Relaxed crystal structures

Cu3NbTe4 (P-43m), relaxed in r2SCAN+D4:
{"group": "P-43m", "cell": {"a": 5.921}, "sites": [["Nb", "1a", 0, 0, 0], ["Cu", "3d", 0.5, 0, 0], ["Te", "4e", 0.2584, 0.2584, 0.2584]]}

NbTeBr2Cl (P2/c), relaxed in r2SCAN+D4:
{"group": "P2/c", "cell": {"a": 6.556, "b": 7.227, "c": 12.592, "beta": 98.75}, "sites": [["Nb", "4g", 0.0711, 0.1459, 0.148], ["Te", "4g", 0.1899, 0.4307, 0.3067], ["Br", "4g", 0.1579, 0.1774, 0.5466], ["Br", "4g", 0.2571, 0.048, 0.8067], ["Cl", "4g", 0.3469, 0.2759, 0.0692]]}

NbTeICl2 (P2/c), relaxed in r2SCAN+D4:
{"group": "P2/c", "cell": {"a": 6.927, "b": 7.413, "c": 12.626, "beta": 102.83}, "sites": [["Nb", "4g", 0.0667, 0.1285, 0.1475], ["Te", "4g", 0.1833, 0.4025, 0.3119], ["Cl", "4g", 0.1421, 0.1611, 0.5449], ["I", "4g", 0.2729, 0.0768, 0.82], ["Cl", "4g", 0.3272, 0.268, 0.0804]]}

Nb2Te2ICl5 (P2), relaxed in r2SCAN+D4:
{"group": "P2", "cell": {"a": 6.75, "b": 7.277, "c": 12.33, "beta": 100.36}, "sites": [["Nb", "2e", 0.0683, 0.135, 0.8931], ["Te", "2e", 0.1874, 0.4126, 0.0587], ["I", "2e", 0.2741, 0.9277, 0.0665], ["Cl", "2e", 0.3363, 0.2679, 0.8165], ["Cl", "2e", 0.1404, 0.1661, 0.3003], ["Cl", "2e", 0.1446, 0.8353, 0.7898], ["Nb", "2e", 0.0686, 0.8623, 0.3989], ["Te", "2e", 0.1845, 0.5753, 0.5608], ["Cl", "2e", 0.2326, 0.0431, 0.556], ["Cl", "2e", 0.3486, 0.7409, 0.329]]}

Nb2TeSeBr6 (P2), relaxed in r2SCAN+D4:
{"group": "P2", "cell": {"a": 6.704, "b": 7.136, "c": 12.615, "beta": 98.2}, "sites": [["Nb", "2e", 0.0677, 0.149, 0.8976], ["Te", "2e", 0.1868, 0.4355, 0.0549], ["Br", "2e", 0.2524, 0.9522, 0.0541], ["Br", "2e", 0.3566, 0.2885, 0.8129], ["Br", "2e", 0.1559, 0.1842, 0.295], ["Br", "2e", 0.149, 0.8217, 0.7925], ["Nb", "2e", 0.0714, 0.8631, 0.4001], ["Se", "2e", 0.1597, 0.5981, 0.5487], ["Br", "2e", 0.2507, 0.063, 0.5554], ["Br", "2e", 0.3639, 0.715, 0.3242]]}

Nb4Te4I3Cl9 (P1), relaxed in r2SCAN+D4:
{"group": "P1", "cell": {"a": 6.8, "b": 7.435, "c": 12.565, "alpha": 91.32, "beta": 99.83, "gamma": 106.62}, "sites": [["Nb", "1a", 0.0675, 0.132, 0.895], ["Nb", "1a", 0.9286, 0.1283, 0.1048], ["Nb", "1a", 0.0066, 0.8692, 0.3863], ["Nb", "1a", 0.8718, 0.8647, 0.5908], ["Te", "1a", 0.2654, 0.4203, 0.0667], ["Te", "1a", 0.8883, 0.4052, 0.9538], ["Te", "1a", 0.0495, 0.5882, 0.5345], ["Te", "1a", 0.6731, 0.5679, 0.4209], ["I", "1a", 0.2085, 0.9264, 0.0557], ["I", "1a", 0.6637, 0.8963, 0.9276], ["I", "1a", 0.2824, 0.0973, 0.5606], ["Cl", "1a", 0.7663, 0.0477, 0.445], ["Cl", "1a", 0.3863, 0.2715, 0.8323], ["Cl", "1a", 0.6996, 0.2555, 0.1855], ["Cl", "1a", 0.1528, 0.1773, 0.2928], ["Cl", "1a", 0.8756, 0.1634, 0.7074], ["Cl", "1a", 0.062, 0.8329, 0.7766], ["Cl", "1a", 0.7724, 0.8269, 0.2026], ["Cl", "1a", 0.2484, 0.7547, 0.3094], ["Cl", "1a", 0.5517, 0.7276, 0.6523]]}

NbTeICl2 (P-1), relaxed in r2SCAN+D4:
{"group": "P-1", "cell": {"a": 6.896, "b": 7.578, "c": 12.698, "alpha": 89.48, "beta": 102.28, "gamma": 106.78}, "sites": [["Nb", "2i", 0.1053, 0.1289, 0.1515], ["Nb", "2i", 0.9704, 0.1267, 0.3562], ["Te", "2i", 0.3087, 0.4112, 0.3215], ["Te", "2i", 0.9359, 0.4021, 0.2021], ["I", "2i", 0.2457, 0.9222, 0.3161], ["I", "2i", 0.7011, 0.9029, 0.1805], ["Cl", "2i", 0.4163, 0.2693, 0.0903], ["Cl", "2i", 0.752, 0.2645, 0.4284], ["Cl", "2i", 0.1941, 0.1673, 0.5468], ["Cl", "2i", 0.906, 0.1615, 0.9635]]}

Nb2Te2I3Cl3 (P-1), relaxed in r2SCAN+D4:
{"group": "P-1", "cell": {"a": 6.921, "b": 7.563, "c": 13.14, "alpha": 95.64, "beta": 100.96, "gamma": 99.76}, "sites": [["Nb", "2i", 0.0861, 0.1289, 0.1504], ["Nb", "2i", 0.9486, 0.1333, 0.3484], ["Te", "2i", 0.2513, 0.4095, 0.3242], ["Te", "2i", 0.885, 0.4003, 0.2101], ["I", "2i", 0.2457, 0.9269, 0.3002], ["I", "2i", 0.709, 0.9116, 0.171], ["Cl", "2i", 0.3837, 0.2608, 0.0968], ["Cl", "2i", 0.7073, 0.2597, 0.4251], ["I", "2i", 0.1974, 0.1961, 0.5584], ["Cl", "2i", 0.8921, 0.1606, 0.9712]]}
